Relaxed point defects in InAlN2 (Pna21)

Each is one defect in a periodic cell, named by the atoms that it adds and removes. Nearby atoms may have rearranged, and its site needn't be the most stable one. Unless it was free, the lattice is the bulk crystal's, which may come from another functional.

Fe in place of one In atom (Al16FeIn15N32, charge +2, atomic moments summing to 2.8 μB), loosely relaxed in r2SCAN:
64
Lattice="-5.714 -6.6458 5.3594 5.714 -6.6458 5.3594 -5.714 6.6458 5.3594" pbc="T T T"
N -2.262 2.341 2.156
In -0.534 -0.852 2.66
N -0.369 -4.025 4.589
N -3.189 0.704 4.591
N -3.44 -2.324 4.84
N -0.58 -0.978 4.829
In -5.199 0.833 5.34
Fe -5.192 -5.814 5.364
In 0.512 -5.821 5.376
In 3.397 -4.189 5.353
In -2.364 -4.104 5.36
Al -5.227 -2.489 5.383
Al 0.429 -2.499 5.379
Al -2.405 -0.819 5.372
In -2.302 2.501 5.36
Al -5.235 4.161 5.415
N -5.134 -5.712 7.237
N -5.358 -2.625 7.246
N -2.522 -7.356 7.253
N 3.192 -7.317 7.272
N 0.322 -2.615 7.272
N -2.494 -0.681 7.267
N -5.374 3.995 7.274
N -2.275 -4.297 7.516
N -5.115 0.98 7.52
N 0.588 -5.657 7.56
N -7.994 2.333 7.57
N -2.235 2.349 7.569
In 2.335 -9.136 8.024
In -0.519 -7.469 8.028
Al -3.258 -5.823 7.992
Al -6.168 -4.129 7.982
In -3.362 -2.487 8.048
In -6.237 -0.808 8.02
In -0.496 -0.78 8.032
Al -3.292 0.835 8.045
In -3.375 -9.162 8.059
Al 2.416 -5.8 8.068
Al -0.45 -4.141 8.056
Al -6.158 2.472 8.058
N -3.211 -5.976 9.879
N -6.013 -4.013 9.865
N -0.372 -3.949 9.944
N -3.201 0.686 9.929
N -0.165 -10.862 9.992
N -9.197 0.709 10.013
N -3.434 -9.033 10.239
N -0.603 -7.669 10.209
N -9.161 -2.367 10.201
N -3.42 -2.312 10.228
N -6.361 -0.947 10.206
N -0.445 -0.748 10.346
Al -2.432 -7.491 10.731
In -5.196 -5.832 10.689
In -2.363 -4.158 10.726
Al -5.281 -2.473 10.71
Al -8.189 -0.868 10.754
Al -2.432 -0.783 10.772
N -2.537 -7.314 12.632
N -5.378 -2.643 12.605
N -5.125 -5.667 12.833
In -3.378 -9.157 13.379
Al -3.347 -5.798 13.385
Al -6.115 -4.182 13.38

Ni in place of one In atom (Al16In15N32Ni, charge -1, atomic moments summing to 1.8 μB), loosely relaxed in r2SCAN:
64
Lattice="-5.714 -6.6458 5.3594 5.714 -6.6458 5.3594 -5.714 6.6458 5.3594" pbc="T T T"
N -2.258 2.345 2.173
In -0.496 -0.777 2.595
N -0.37 -4.01 4.577
N -3.194 0.689 4.577
N -0.592 -0.976 4.803
N -3.45 -2.34 4.861
In -2.403 -4.193 5.342
In 3.447 -4.18 5.343
In -5.202 0.822 5.344
Ni -5.183 -5.811 5.426
In 0.52 -5.809 5.356
Al -5.272 -2.543 5.366
Al 0.418 -2.486 5.362
Al -2.405 -0.838 5.358
In -2.329 2.512 5.358
Al -5.286 4.206 5.359
N 3.183 -7.326 7.247
N -2.497 -0.676 7.247
N -5.377 4.005 7.244
N -2.521 -7.338 7.258
N -5.374 -2.624 7.257
N 0.325 -2.616 7.252
N 0.593 -5.658 7.543
N -5.104 -5.639 7.504
N -2.26 -4.298 7.532
N -5.12 0.985 7.529
N -7.983 2.339 7.54
N -2.251 2.347 7.544
In -3.381 -9.154 8.047
In 2.342 -9.14 8.04
In -0.524 -7.472 8.029
Al -3.302 -5.807 8.032
Al -6.138 -4.16 8.038
Al -0.441 -4.141 8.046
In -3.367 -2.49 8.028
In -6.239 -0.817 8.039
Al -3.29 0.835 8.042
Al 2.424 -5.807 8.05
In -0.495 -0.778 8.094
Al -6.155 2.497 8.05
N -0.265 -10.746 9.949
N -3.184 -5.975 9.927
N -6.046 -3.995 9.933
N -0.345 -3.987 9.934
N -9.028 0.669 9.944
N -3.202 0.685 9.923
N -3.448 -9.019 10.229
N -0.587 -7.655 10.212
N -9.169 -2.353 10.201
N -3.446 -2.329 10.213
N -6.329 -0.96 10.222
N -0.559 -0.898 10.241
Al -2.417 -7.498 10.729
In -5.196 -5.833 10.692
In -2.348 -4.148 10.713
Al -5.278 -2.474 10.732
Al -8.187 -0.816 10.727
Al -2.392 -0.816 10.723
N -2.521 -7.326 12.613
N -5.375 -2.644 12.616
N -5.115 -5.664 12.841
In -3.382 -9.153 13.375
Al -3.324 -5.815 13.429
Al -6.126 -4.18 13.432

Ni in place of one In atom (Al16In15N32Ni, charge +1, atomic moments summing to 1.8 μB), loosely relaxed in r2SCAN:
64
Lattice="-5.714 -6.6458 5.3594 5.714 -6.6458 5.3594 -5.714 6.6458 5.3594" pbc="T T T"
N -2.252 2.335 2.179
In -0.499 -0.816 2.633
N -0.373 -4.037 4.595
N -3.182 0.685 4.601
N -0.576 -0.99 4.821
N -3.436 -2.345 4.861
Ni -5.187 -5.826 5.369
In 0.526 -5.826 5.381
In -2.387 -4.16 5.36
In 3.429 -4.195 5.37
Al -5.236 -2.51 5.401
Al 0.426 -2.509 5.382
Al -2.395 -0.841 5.378
In -5.193 0.817 5.351
In -2.298 2.489 5.375
Al -5.243 4.16 5.401
N -2.526 -7.357 7.262
N 3.201 -7.329 7.276
N -5.129 -5.664 7.337
N -5.357 -2.623 7.27
N 0.329 -2.631 7.271
N -2.482 -0.69 7.271
N -5.372 3.989 7.272
N -2.265 -4.31 7.528
N -5.105 0.975 7.536
N 0.599 -5.671 7.564
N -7.987 2.319 7.57
N -2.226 2.34 7.581
In 2.35 -9.145 8.041
In -0.523 -7.478 8.035
Al -3.289 -5.821 8.005
Al -6.141 -4.151 8.012
In -3.356 -2.499 8.049
In -6.233 -0.816 8.037
In -3.374 -9.171 8.061
Al 2.43 -5.811 8.076
Al -0.442 -4.155 8.059
In -0.484 -0.799 8.072
Al -3.278 0.825 8.056
Al -6.153 2.471 8.063
N -3.205 -5.987 9.898
N -6.015 -4.014 9.901
N -0.36 -3.978 9.949
N -3.188 0.677 9.941
N -0.187 -10.821 10.01
N -9.138 0.669 9.98
N -3.432 -9.047 10.242
N -0.596 -7.675 10.216
N -9.153 -2.389 10.214
N -3.417 -2.322 10.234
N -6.35 -0.955 10.224
N -0.455 -0.82 10.305
Al -2.426 -7.505 10.735
In -5.195 -5.844 10.699
In -2.356 -4.169 10.729
Al -5.276 -2.483 10.733
Al -8.197 -0.867 10.753
Al -2.399 -0.8 10.77
N -2.526 -7.331 12.629
N -5.369 -2.652 12.625
N -5.119 -5.681 12.844
In -3.374 -9.167 13.389
Al -3.339 -5.823 13.403
Al -6.102 -4.195 13.418

Ni in place of one In atom (Al16In15N32Ni, charge +3), loosely relaxed in r2SCAN:
64
Lattice="-5.714 -6.6458 5.3594 5.714 -6.6458 5.3594 -5.714 6.6458 5.3594" pbc="T T T"
N -2.227 2.328 2.164
In -0.556 -0.913 2.696
N -0.366 -4.043 4.592
N -3.183 0.681 4.574
N -4.948 -4.916 4.769
N -3.428 -2.283 4.827
N -0.576 -1.017 4.85
In -2.304 2.445 5.337
In 0.557 -5.827 5.373
In 3.407 -4.203 5.378
In -2.311 -3.96 5.431
Al 0.454 -2.507 5.395
Al -5.194 -2.365 5.413
Al -2.378 -0.804 5.387
In -5.173 0.848 5.367
Al -5.24 4.146 5.394
Ni -5.269 -6.202 5.76
N -5.349 -2.663 7.237
N -2.484 -7.369 7.283
N 3.197 -7.341 7.257
N 0.344 -2.629 7.272
N -2.473 -0.691 7.268
N -5.361 3.955 7.267
N 0.622 -5.662 7.537
N -2.259 -4.324 7.529
N -5.102 0.952 7.547
N -2.241 2.34 7.536
N -5.115 -5.746 7.562
N -7.979 2.339 7.562
In 2.336 -9.132 8.013
Al -3.27 -5.842 8.044
Al -6.128 -4.18 8.027
Al -0.41 -4.161 8.047
In -6.212 -0.836 8.021
Al -3.27 0.818 8.049
In -3.389 -9.196 8.077
In -0.461 -7.447 8.063
Al 2.443 -5.824 8.05
In -3.353 -2.487 8.052
In -0.479 -0.802 8.083
Al -6.138 2.446 8.062
N -0.135 -10.652 9.853
N -3.16 -5.976 9.943
N -6.023 -3.999 9.907
N -0.318 -3.994 9.928
N -3.156 0.683 9.929
N -3.414 -9.048 10.239
N -0.58 -7.624 10.222
N -9.138 -2.372 10.198
N -3.404 -2.33 10.211
N -6.285 -0.966 10.194
N -0.52 -0.939 10.288
In -5.208 -5.858 10.586
Al -2.401 -7.515 10.715
In -2.304 -4.123 10.666
Al -5.223 -2.493 10.702
Al -2.381 -0.817 10.748
Al -7.96 -1.18 10.902
N -2.506 -7.363 12.624
N -5.363 -2.612 12.578
N -5.136 -5.672 12.785
Al -3.333 -5.784 12.972
Al -6.132 -4.155 13.227
In -3.369 -9.187 13.376

Ni in place of one In atom (Al16In15N32Ni, charge -3), loosely relaxed in r2SCAN:
64
Lattice="-5.714 -6.6458 5.3594 5.714 -6.6458 5.3594 -5.714 6.6458 5.3594" pbc="T T T"
N -2.261 2.339 2.181
In -0.484 -0.771 2.527
N -0.417 -4.013 4.605
N -3.181 0.675 4.578
N -0.596 -0.997 4.793
N -3.452 -2.3 4.856
In 3.5 -4.223 5.348
In 0.483 -5.814 5.364
In -2.501 -4.222 5.403
Al -5.266 -2.553 5.38
Al 0.403 -2.496 5.376
Al -2.388 -0.841 5.367
In -5.18 0.774 5.378
In -2.343 2.495 5.378
Al -5.292 4.162 5.382
Ni -4.652 -5.578 5.656
N 3.165 -7.339 7.249
N -2.506 -7.351 7.264
N -5.378 -2.609 7.278
N 0.331 -2.617 7.267
N -2.49 -0.672 7.255
N -5.364 3.973 7.272
N 0.605 -5.67 7.545
N -7.975 2.343 7.487
N -5.129 -5.623 7.612
N -2.211 -4.278 7.618
N -5.121 0.974 7.565
N -2.249 2.321 7.557
Al -3.308 -5.795 7.992
Al -6.145 -4.154 8.048
In -3.357 -2.49 8.035
In -3.368 -9.164 8.071
In 2.347 -9.161 8.052
In -0.515 -7.49 8.053
Al 2.431 -5.816 8.055
Al -0.404 -4.146 8.081
In -6.261 -0.818 8.071
Al -3.288 0.82 8.067
Al -6.175 2.483 8.077
In -0.479 -0.763 8.174
N -8.882 0.605 9.804
N -0.267 -10.698 9.943
N -3.175 -5.986 9.909
N -6.08 -3.997 9.94
N -3.227 0.66 9.944
N -0.284 -4.06 9.962
N -3.466 -9.035 10.24
N -0.588 -7.655 10.232
N -9.176 -2.38 10.214
N -3.507 -2.365 10.213
N -0.69 -1.118 10.235
N -6.34 -0.99 10.248
In -5.202 -5.85 10.637
Al -2.425 -7.515 10.709
In -2.321 -4.142 10.663
Al -5.307 -2.5 10.743
Al -2.435 -0.87 10.723
Al -8.215 -0.824 10.73
N -2.516 -7.343 12.576
N -5.367 -2.657 12.62
N -5.116 -5.669 12.804
In -3.381 -9.151 13.381
Al -3.312 -5.818 13.368
Al -6.113 -4.19 13.452

Ni in place of one In atom (Al16In15N32Ni, charge -2, atomic moments summing to 1 μB), loosely relaxed in r2SCAN:
64
Lattice="-5.714 -6.6458 5.3594 5.714 -6.6458 5.3594 -5.714 6.6458 5.3594" pbc="T T T"
N -2.251 2.33 2.178
In -0.489 -0.779 2.536
N -0.395 -4.02 4.6
N -3.181 0.678 4.582
N -0.582 -0.998 4.788
N -3.439 -2.309 4.859
In 3.491 -4.227 5.344
In 0.503 -5.818 5.362
In -2.462 -4.204 5.377
Al -5.254 -2.533 5.377
Al 0.417 -2.501 5.374
Al -2.378 -0.839 5.367
In -5.183 0.783 5.369
In -2.336 2.494 5.376
Al -5.29 4.149 5.374
Ni -4.868 -5.463 5.563
N -2.526 -7.342 7.258
N 3.168 -7.343 7.252
N -5.374 -2.615 7.272
N 0.331 -2.622 7.266
N -2.478 -0.677 7.256
N -5.364 3.975 7.265
N 0.602 -5.672 7.544
N -7.981 2.333 7.522
N -5.099 -5.636 7.557
N -2.235 -4.3 7.578
N -5.117 0.97 7.554
N -2.25 2.335 7.562
In -0.525 -7.48 8.035
Al -3.298 -5.806 8.044
Al -6.132 -4.164 8.044
In -3.356 -2.493 8.03
In -3.379 -9.162 8.064
In 2.346 -9.156 8.052
Al 2.431 -5.821 8.056
Al -0.421 -4.152 8.065
In -6.248 -0.824 8.064
Al -3.284 0.82 8.061
Al -6.166 2.481 8.072
In -0.475 -0.774 8.178
N -0.251 -10.701 9.939
N -3.176 -5.989 9.933
N -6.066 -4.011 9.937
N -8.959 0.631 9.887
N -3.218 0.656 9.938
N -0.313 -4.059 9.95
N -3.442 -9.045 10.243
N -0.59 -7.655 10.215
N -9.169 -2.383 10.211
N -3.49 -2.369 10.213
N -6.333 -0.987 10.242
N -0.656 -1.083 10.259
Al -2.417 -7.516 10.731
In -5.2 -5.855 10.67
In -2.33 -4.151 10.698
Al -5.298 -2.503 10.739
Al -2.422 -0.868 10.726
Al -8.195 -0.835 10.72
N -2.514 -7.343 12.606
N -5.375 -2.649 12.621
N -5.113 -5.672 12.825
In -3.377 -9.163 13.381
Al -3.317 -5.826 13.409
Al -6.115 -4.189 13.438

Ni in place of one In atom (Al16In15N32Ni, atomic moments summing to 2.6 μB), loosely relaxed in r2SCAN:
64
Lattice="-5.714 -6.6458 5.3594 5.714 -6.6458 5.3594 -5.714 6.6458 5.3594" pbc="T T T"
N -2.259 2.344 2.17
In -0.501 -0.787 2.611
N -0.371 -4.015 4.583
N -3.192 0.693 4.584
N -0.587 -0.974 4.809
N -3.446 -2.336 4.854
In -2.39 -4.165 5.349
In 3.425 -4.18 5.35
In -5.2 0.827 5.343
Ni -5.182 -5.815 5.361
In 0.515 -5.816 5.364
Al -5.257 -2.518 5.377
Al 0.421 -2.489 5.368
Al -2.406 -0.832 5.365
In -2.312 2.505 5.356
Al -5.263 4.191 5.383
N -2.522 -7.345 7.256
N 3.188 -7.32 7.259
N -5.368 -2.619 7.256
N 0.323 -2.615 7.26
N -2.496 -0.678 7.256
N -5.378 4.005 7.259
N -5.108 -5.651 7.364
N 0.591 -5.658 7.55
N -2.264 -4.297 7.526
N -5.118 0.985 7.526
N -7.989 2.333 7.554
N -2.244 2.346 7.552
In -3.379 -9.157 8.05
In 2.343 -9.138 8.035
In -0.524 -7.471 8.029
Al -3.299 -5.81 8.001
Al -6.139 -4.157 8
Al -0.446 -4.141 8.049
In -3.365 -2.491 8.036
In -6.238 -0.813 8.033
Al -3.291 0.836 8.045
Al 2.421 -5.803 8.059
In -0.501 -0.786 8.084
Al -6.158 2.489 8.054
N -3.204 -5.974 9.897
N -6.026 -4.011 9.896
N -0.356 -3.971 9.938
N -3.207 0.686 9.928
N -0.247 -10.778 9.982
N -9.069 0.675 9.98
N -3.446 -9.022 10.232
N -0.599 -7.656 10.21
N -9.161 -2.363 10.206
N -3.433 -2.324 10.221
N -6.338 -0.964 10.219
N -0.519 -0.845 10.283
Al -2.43 -7.49 10.727
In -5.197 -5.834 10.702
In -2.355 -4.156 10.719
Al -5.278 -2.482 10.724
Al -8.184 -0.836 10.737
Al -2.402 -0.8 10.742
N -2.529 -7.32 12.62
N -5.376 -2.648 12.617
N -5.12 -5.668 12.852
In -3.38 -9.154 13.381
Al -3.333 -5.813 13.427
Al -6.125 -4.183 13.426

Ni in place of one In atom (Al16In15N32Ni, charge +2, atomic moments summing to 0.9 μB), loosely relaxed in r2SCAN:
64
Lattice="-5.714 -6.6458 5.3594 5.714 -6.6458 5.3594 -5.714 6.6458 5.3594" pbc="T T T"
N -2.25 2.334 2.165
In -0.511 -0.84 2.649
N -0.363 -4.036 4.59
N -3.18 0.691 4.598
N -3.425 -2.34 4.849
N -0.57 -0.987 4.821
In -5.188 0.822 5.343
Ni -5.171 -5.821 5.374
In 0.526 -5.825 5.382
In 3.42 -4.198 5.361
In -2.363 -4.134 5.362
Al -5.21 -2.512 5.397
Al 0.434 -2.507 5.38
Al -2.389 -0.833 5.377
In -2.289 2.493 5.365
Al -5.214 4.161 5.416
N -2.511 -7.362 7.259
N 3.203 -7.325 7.277
N -5.116 -5.698 7.29
N -5.346 -2.635 7.258
N 0.334 -2.624 7.271
N -2.48 -0.691 7.269
N -5.362 3.987 7.275
N -2.262 -4.306 7.521
N -5.103 0.972 7.52
N 0.6 -5.666 7.566
N -7.983 2.322 7.57
N -2.224 2.341 7.569
In 2.351 -9.145 8.032
In -0.508 -7.48 8.028
Al -3.257 -5.83 8.001
Al -6.151 -4.146 7.998
In -6.227 -0.818 8.028
In -0.48 -0.788 8.045
Al -3.278 0.826 8.047
In -3.362 -9.171 8.062
Al 2.43 -5.808 8.073
Al -0.438 -4.148 8.054
In -3.347 -2.497 8.052
Al -6.15 2.465 8.059
N -3.19 -5.986 9.89
N -6.003 -4.017 9.882
N -0.36 -3.952 9.946
N -3.191 0.683 9.932
N -0.171 -10.868 9.988
N -9.166 0.686 9.995
N -3.424 -9.046 10.241
N -0.59 -7.69 10.21
N -9.143 -2.378 10.202
N -3.404 -2.317 10.232
N -6.344 -0.952 10.212
N -0.436 -0.76 10.321
Al -2.42 -7.505 10.735
In -5.182 -5.845 10.686
In -2.352 -4.166 10.73
Al -5.267 -2.481 10.723
Al -8.179 -0.872 10.759
Al -2.413 -0.784 10.776
N -2.521 -7.327 12.632
N -5.364 -2.654 12.615
N -5.113 -5.681 12.828
In -3.368 -9.165 13.38
Al -3.338 -5.813 13.39
Al -6.101 -4.199 13.384
